Relaxed surfaces of VScO3 (Ibca)

Miller indices refer to the conventional cell with roughly a = 9.6 Å, b = 9.6 Å, c = 9.6 Å. A slab's termination, or an adsorbate's site, needn't be the most stable one. Unless it was free, the lattice is the bulk crystal's, which may come from another functional.

A (111) slab (96 O, 32 Sc and 32 V atoms, net moment 64 μB), relaxed in r2SCAN:
160
Lattice="13.5113 0 0 -6.7786 11.8296 0 0 0 25.2438" pbc="T T F"
O -0.043 2.137 7.547
O 5.202 11.18 7.463
O -5.179 11.053 7.572
O 6.641 8.224 7.723
O 3.551 2.024 7.898
O 6.501 2.29 7.894
O 10.34 2.386 7.869
O 8.552 5.012 7.901
O 5.171 5.263 7.916
O -1.929 4.851 8.043
O 3.662 7.965 8.003
O -1.669 11.327 8.034
V 0.035 0.179 8.302
Sc 8.483 2.992 8.276
Sc 6.989 6.306 8.252
Sc 10.519 0.41 8.367
Sc 1.669 2.781 8.412
V 4.838 3.353 8.364
V 8.15 9.281 8.374
V 6.64 0.529 8.524
V -3.358 5.999 8.537
V 3.537 6.154 8.549
Sc 5.097 9.389 8.473
Sc 3.198 0.065 8.585
V -1.417 3.031 8.575
Sc -0.326 5.937 8.794
O 1.511 6.861 8.848
O -1.834 7.378 8.784
V 2.082 8.824 8.82
Sc -1.623 9.402 8.776
O 0.402 9.775 8.881
O 8.715 7.419 9.013
O 8.506 0.897 9.07
O 3.044 4.278 9.06
O 3.287 10.344 9.175
O 0.313 4.048 9.307
O -3.638 9.831 9.295
O 12.071 1.065 9.441
O 6.784 10.245 9.421
O 1.529 1.103 9.492
O 5.327 3.249 10.223
O 6.663 6.066 10.243
O 8.331 3.325 10.253
O 6.491 0.314 10.475
O -3.205 5.903 10.548
O 3.654 6.389 10.539
O -1.813 3.432 10.599
O 3.709 0.169 10.703
O 4.872 8.807 10.684
O -0.309 6.147 10.801
O 1.91 8.848 10.812
O -1.501 9.236 10.79
V 8.248 1.336 11.04
Sc 8.478 6.905 11.01
Sc 0.331 10.221 11.006
Sc 3.649 4.337 11.055
Sc 1.689 6.81 11.075
V -1.904 7.302 11.091
V 6.796 4.189 11.233
V -3.367 10.127 11.235
V 3.454 10.076 11.237
V 0.024 4.126 11.264
V 1.962 1.071 11.417
Sc 5.082 1.485 11.45
Sc 11.882 1.507 11.423
Sc 9.937 4.01 11.431
V 5.338 7.048 11.396
Sc 6.51 9.963 11.409
O 0.346 2.22 11.677
O -5.211 10.969 11.708
O 4.925 11.294 11.712
O -3.64 8.211 11.801
O 1.938 11.356 11.76
O 3.291 2.496 11.909
O 1.86 4.906 11.926
O 9.875 1.962 11.992
O 7.093 8.034 12.011
O 6.908 2.314 12.192
O 5.286 5.055 12.185
O 8.278 5.135 12.233
O -1.453 7.206 13.011
O 1.539 7.286 13.059
O -0.084 10.027 13.051
O -0.269 4.307 13.232
O 4.965 7.435 13.318
O 3.533 9.845 13.335
O -3.05 10.379 13.252
O 10.465 4.13 13.442
O 1.899 1.047 13.532
O 4.887 0.985 13.484
O 12.035 1.371 13.535
O 6.478 10.121 13.567
Sc 0.315 2.378 13.835
V 1.487 5.293 13.848
Sc -3.113 8.331 13.812
Sc -5.058 10.834 13.821
Sc 1.742 10.856 13.794
V 4.862 11.27 13.827
V 10.191 2.214 14.009
V 3.371 2.265 14.007
V 0.028 8.152 14.011
V 6.801 8.215 13.979
Sc 6.494 2.12 14.237
V 8.728 5.039 14.152
Sc -1.654 5.436 14.234
Sc 5.136 5.531 14.169
Sc 3.176 8.004 14.189
V -1.424 11.005 14.203
O 4.915 3.493 14.431
O 7.134 6.194 14.443
O 9.894 0.342 14.541
O 8.325 3.105 14.454
O 1.952 3.534 14.56
O -4.874 8.909 14.644
O 3.17 5.952 14.705
O -3.481 6.438 14.695
O 7.112 0.197 14.769
O 0.161 6.275 15
O -1.506 9.016 14.99
O 1.497 9.092 15.021
O 0.041 2.096 15.823
O 5.295 11.238 15.752
O -5.246 11.276 15.803
O 10.462 2.51 15.949
O 6.512 8.293 15.937
O 3.537 1.997 16.068
O -1.891 4.922 16.231
O 3.781 8.063 16.184
O -1.681 11.444 16.174
O 6.422 2.566 16.363
V 4.742 3.517 16.424
O 5.314 5.48 16.395
Sc 8.447 2.939 16.468
O 8.658 4.963 16.46
Sc 7.151 6.404 16.45
Sc 10.405 0.447 16.659
V 3.288 6.187 16.695
V -3.329 6.342 16.706
V -5.27 9.31 16.668
V 0.184 11.812 16.72
Sc 1.727 2.952 16.771
Sc 5.155 9.56 16.832
Sc 3.084 0.101 16.877
V 0.056 0.332 16.941
V -1.326 3.06 16.869
V 1.986 8.987 16.88
Sc -0.164 6.035 16.992
Sc -1.658 9.349 16.968
O 8.493 1.014 17.21
O 3.163 4.376 17.241
O 8.753 7.489 17.201
O 1.654 7.078 17.327
O -1.728 7.329 17.343
O 3.274 10.317 17.345
O -3.516 9.955 17.375
O 0.324 10.051 17.35
O 0.184 4.117 17.52
O 12.003 1.288 17.672
O 6.868 10.204 17.697
O 1.623 1.161 17.78

A (101) slab (48 O, 16 Sc and 16 V atoms, net moment 32 μB), relaxed in r2SCAN with the first 33 atoms held:
80
Lattice="8.3195 0 0 2.652 7.8855 0 0 0 27.239" pbc="T T F"
Sc 1.604 0.75 11.05
Sc 7.09 4.693 11.05
O 9.2 4.856 11.219
O 5.075 5.107 11.206
V 4.337 3.117 11.273
O 3.084 6.879 11.27
O 8.919 1.89 12.445
O 6.548 0.044 12.451
Sc 4.414 0.183 12.483
O 3.192 4.05 12.62
V 6.949 2.005 12.739
V 4.115 5.948 12.739
O 5.039 7.845 12.858
O 4.98 2.12 13.033
Sc 9.485 3.827 12.995
O 7.35 3.966 13.028
V 1.241 0.892 14.206
O 5.147 5.016 14.208
O 3.155 6.788 14.272
O 7.35 7.039 14.26
Sc 3.974 3.26 14.428
Sc 9.46 7.202 14.428
O 7.636 1.265 14.596
O 1.936 2.709 14.648
O 9.211 5.161 14.584
V 7.09 5.095 14.65
O 2.229 0.285 15.828
O 4.735 1.943 15.823
Sc 4.332 6.103 15.861
O 7.608 3.712 15.998
V 4.216 0.04 16.117
V 1.382 3.983 16.117
O 3.475 4.254 16.236
O 8.083 0.793 7.58
O 5.954 3.035 7.615
O 1.831 3.197 7.579
Sc 3.896 3.242 7.798
V 6.437 4.923 7.775
O 4.682 5.267 7.77
O 7.408 6.607 7.843
Sc 9.361 7.233 7.842
V 1.58 1.298 8.024
O 3.587 1.299 7.957
Sc 7.125 2.159 9.014
O 10.209 5.922 8.997
O 7.695 4.249 9.087
V 4.139 0.016 9.271
V 1.355 3.989 9.321
O 4.753 7.643 9.254
O 6.213 0.324 9.483
Sc 3.888 5.843 9.628
O 0.792 2.082 9.686
O 3.351 3.785 9.682
O 3.629 1.304 10.845
O 6.271 2.737 10.865
O 7.338 6.734 10.893
V 9.432 6.803 10.85
Sc 6.725 1.85 16.327
O 6.359 6.006 16.43
O 8.827 7.678 16.436
O 1.867 2.81 17.625
V 3.938 2.925 17.615
O 3.46 6.705 17.606
O 9.133 5.274 17.652
Sc 1.624 0.767 17.828
O 3.746 0.927 17.937
Sc 7.122 4.713 17.866
O 7.874 1.098 17.961
O 5.932 2.977 18.001
V 9.821 7.142 18.242
O 3.697 4.06 19.145
Sc 1.621 4.222 19.183
O 6.127 5.84 19.228
V 6.886 2.057 19.322
V 4.08 6.016 19.359
O 5.961 0.386 19.615
O 8.095 3.479 19.582
Sc 6.651 7.704 19.551
O 1.983 0.022 19.726
O 2.187 6.121 19.752
